Relaxed surfaces of Ti3FO4 (Cmcm)

Miller indices refer to the conventional cell with roughly a = 3.8 Å, b = 9.8 Å, c = 10.2 Å. A slab's termination, or an adsorbate's site, needn't be the most stable one. Unless it was free, the lattice is the bulk crystal's, which may come from another functional.

A (001) slab (4 F, 16 O and 12 Ti atoms, net moment 1.3 μB), relaxed in PBEsol with the first 12 atoms held:
32
Lattice="5.2401 0 0 2.6017 6.9526 0 0 0 23.7848" pbc="T T F"
Ti 1.21 0.459 10.273
Ti 5.131 3.935 10.273
O 1.024 2.377 10.754
O 4.945 5.853 10.754
O 3.571 3.344 11.262
O 7.492 6.82 11.262
F 2.3 0.873 12.522
Ti 2.259 2.846 12.522
F 6.221 4.349 12.522
Ti 6.18 6.322 12.522
O 3.571 3.344 13.782
O 7.492 6.82 13.782
F 4.716 5.778 6.556
F 1.462 2.54 7.464
Ti 5.603 4.427 7.736
Ti 1.855 0.417 7.753
O 0.267 0.061 8.548
O 4.192 3.632 8.541
O 2.978 1.169 9.147
O 6.905 4.569 9.163
Ti 2.719 3.013 9.616
Ti 6.54 6.465 9.587
O 1.024 2.378 14.199
O 4.957 5.858 14.202
Ti 1.246 0.475 14.797
Ti 5.165 3.947 14.803
Ti 2.64 2.99 15.393
Ti 6.567 6.469 15.4
O 2.911 1.102 15.72
O 6.83 4.582 15.722
O 0.314 0.121 16.235
O 4.232 3.592 16.238

A (001) slab (4 F, 16 O and 12 Ti atoms, net moment 2.9 μB), relaxed in PBEsol:
32
Lattice="3.7182 0 0 0 9.7984 0 0 0 25.0447" pbc="T T F"
F 1.859 1.962 6.866
Ti 0 1.829 7.692
O 0 0.21 8.51
O 1.859 5.298 8.772
O 0 3.283 9.01
O 1.859 8.031 9.378
Ti 1.859 3.502 9.54
Ti 0 8.492 9.651
Ti 0 1.383 10.166
Ti 1.859 6.228 10.232
O 1.859 1.886 10.817
O 0 6.748 10.816
O 1.859 4.512 11.177
O 0 9.484 11.233
F 0 2.576 12.492
Ti 1.859 3.173 12.538
Ti 0 8.073 12.507
F 1.859 7.475 12.553
O 1.859 4.584 13.812
O 0 9.411 13.868
O 1.859 1.849 14.229
O 0 6.785 14.227
Ti 0 1.329 14.813
Ti 1.859 6.282 14.879
Ti 1.859 3.593 15.394
Ti 0 8.401 15.504
O 0 3.132 15.667
O 1.859 8.182 16.034
O 0 0.399 16.273
O 1.859 5.109 16.534
Ti 1.859 6.728 17.353
F 0 6.861 18.179

A (111) slab (8 F, 32 O and 24 Ti atoms), relaxed in PBEsol with the first 22 atoms held:
64
Lattice="5.2401 0 0 1.3192 10.9132 0 0 0 27.4289" pbc="T T F"
O 2.252 6.376 11.518
Ti 1.392 8.057 11.739
F 4.902 4.862 12.07
F 5.542 10.321 12.063
Ti 3.812 7.126 12.395
O 2.952 8.806 12.615
O 3.626 2.706 12.933
Ti 5.313 1.408 13.172
O 1.632 0.281 13.418
O 5.498 8.016 13.369
Ti 4.264 9.842 13.488
Ti 4.861 4.233 13.94
O 0.933 2.88 14.011
O 3.626 6.059 14.06
Ti 2.492 1.754 14.257
O 4.179 0.456 14.496
O 0.933 5.269 14.814
Ti 5.313 6.949 15.034
F 3.583 3.754 15.366
F 4.223 9.213 15.359
Ti 2.492 6.018 15.69
O 1.632 7.699 15.91
F 0.851 5.437 6.705
O 3.361 4.862 7.704
O 1.24 8.052 7.715
O 0.723 2.749 7.978
Ti 5.081 4.386 7.962
Ti 2.129 6.257 7.96
O 3.585 7.54 8.342
F 0.332 0.11 8.544
Ti 2.587 9.165 8.661
Ti 5.228 7.99 9.12
O 4.286 9.778 9.286
Ti 1.229 2.546 9.721
O 4.911 4.007 9.862
Ti 4.273 0.095 10.047
O 2.913 1.513 10.014
O 1.445 9.195 10.193
Ti 0.972 5.491 10.387
O 2.166 3.889 10.661
O 4.949 7.087 10.83
Ti 3.782 2.92 10.987
O 5.423 1.552 11.114
O 2.382 1.609 16.315
Ti 4.023 0.241 16.442
O 4.175 6.989 16.599
O 1.719 10.186 16.768
Ti 2.912 8.584 17.042
O 2.439 4.879 17.236
O 4.892 1.648 17.415
Ti 3.532 3.067 17.382
O 4.213 10.068 17.567
Ti 1.337 0.615 17.708
O 4.838 4.296 18.143
Ti 3.896 6.084 18.309
Ti 1.297 4.91 18.768
F 2.232 3.05 18.884
O 5.54 6.535 19.086
O 1.842 0.412 19.451
Ti 1.755 7.817 19.468
Ti 4.043 9.689 19.467
O 2.644 6.023 19.714
O 5.763 9.212 19.726
F 3.033 8.637 20.723

A (021) slab (6 F, 24 O and 18 Ti atoms, net moment 0.4 μB), relaxed in PBEsol with the first 19 atoms held:
48
Lattice="3.7182 0 0 1.8591 11.4462 0 0 0 27.9775" pbc="T T F"
Ti 3.718 3.336 11.653
O 3.718 5.232 11.772
Ti 3.718 9.118 11.778
O 1.859 8.9 12.442
O 3.718 10.934 12.914
O 3.718 3.155 13.584
Ti 1.859 10.716 13.578
Ti 3.718 5.052 13.703
F 3.718 7.584 13.794
O 1.859 5.704 13.956
Ti 1.859 7.867 14.392
O 3.718 0.878 14.662
O 1.859 9.607 15.121
Ti 3.718 2.617 15.391
O 3.718 4.781 15.828
F 1.859 2.901 15.989
Ti 1.859 5.433 16.08
O 1.859 7.329 16.2
Ti 1.859 11.215 16.205
F 1.859 4.41 7.663
O 3.718 6.584 7.94
Ti 1.859 6.369 8.044
O 1.859 8.333 8.495
O 1.859 1.399 9.089
Ti 3.718 8.375 9.128
Ti 1.859 3.255 9.361
O 3.718 3.748 9.512
Ti 3.718 5.8 9.987
O 3.718 10.139 10.158
Ti 1.859 0.556 10.671
O 3.718 7.505 10.82
F 3.718 0.677 11.34
O 1.859 2.653 11.367
O 3.718 11.123 16.862
O 3.718 1.582 17.394
O 1.859 5.121 17.909
Ti 1.859 1.5 18.204
Ti 1.859 7.065 18.192
O 3.718 7.819 18.351
F 1.859 9.73 18.363
Ti 3.718 9.9 19.032
O 1.859 2.941 19.25
O 1.859 0.205 19.457
Ti 1.859 4.781 19.673
Ti 3.718 7.27 20.244
O 1.859 6.717 20.446
F 3.718 4.856 20.485
O 3.718 9.072 20.624

A (001) slab (8 F, 32 O and 24 Ti atoms, net moment 3.5 μB), relaxed in PBEsol:
64
Lattice="7.4364 0 0 0 9.7984 0 0 0 25.0447" pbc="T T F"
F 1.9 1.433 6.507
F 5.609 2.284 7.438
Ti 0.368 1.879 7.698
Ti 3.45 1.892 7.687
O 3.671 0.27 8.527
O 0.124 0.282 8.569
O 5.624 5.331 8.743
O 1.882 5.272 8.785
O 0.013 3.218 9.033
O 3.769 3.236 9.029
O 1.886 8.008 9.434
O 5.616 8.087 9.423
Ti 1.894 3.426 9.546
Ti 5.61 3.543 9.483
Ti 3.745 8.543 9.647
Ti 0.038 8.552 9.701
Ti 0.081 1.384 10.223
Ti 3.707 1.376 10.185
Ti 1.887 6.179 10.245
Ti 5.616 6.248 10.218
O 5.605 1.887 10.698
O 0.022 6.756 10.819
O 3.764 6.757 10.786
O 1.905 1.879 10.91
O 5.611 4.506 11.116
O 1.886 4.528 11.216
O 0.073 9.528 11.322
O 3.706 9.501 11.254
F 0.026 2.605 12.456
F 3.763 2.583 12.497
Ti 5.607 3.193 12.542
Ti 0.042 8.092 12.515
Ti 3.749 8.081 12.498
Ti 1.9 3.182 12.559
F 1.886 7.484 12.558
F 5.623 7.503 12.601
O 5.577 4.63 13.733
O 1.944 4.602 13.803
O 3.763 9.427 13.841
O 0.039 9.406 13.94
O 3.744 6.778 14.147
O 5.627 1.857 14.238
O 1.886 1.858 14.27
O 0.045 6.787 14.358
Ti 0.033 1.349 14.838
Ti 3.762 1.279 14.811
Ti 5.569 6.284 14.832
Ti 1.942 6.275 14.873
Ti 1.905 3.644 15.41
Ti 5.612 3.653 15.354
Ti 3.756 8.325 15.511
O 3.764 3.109 15.622
O 0.033 3.188 15.633
Ti 0.04 8.443 15.573
O 1.88 8.136 16.029
O 5.636 8.117 16.022
O 0.025 0.432 16.313
O 3.767 0.373 16.272
O 1.979 5.169 16.531
O 5.526 5.182 16.486
Ti 2.199 6.791 17.37
Ti 5.281 6.778 17.358
F 0.04 7.183 17.619
F 3.751 6.332 18.549
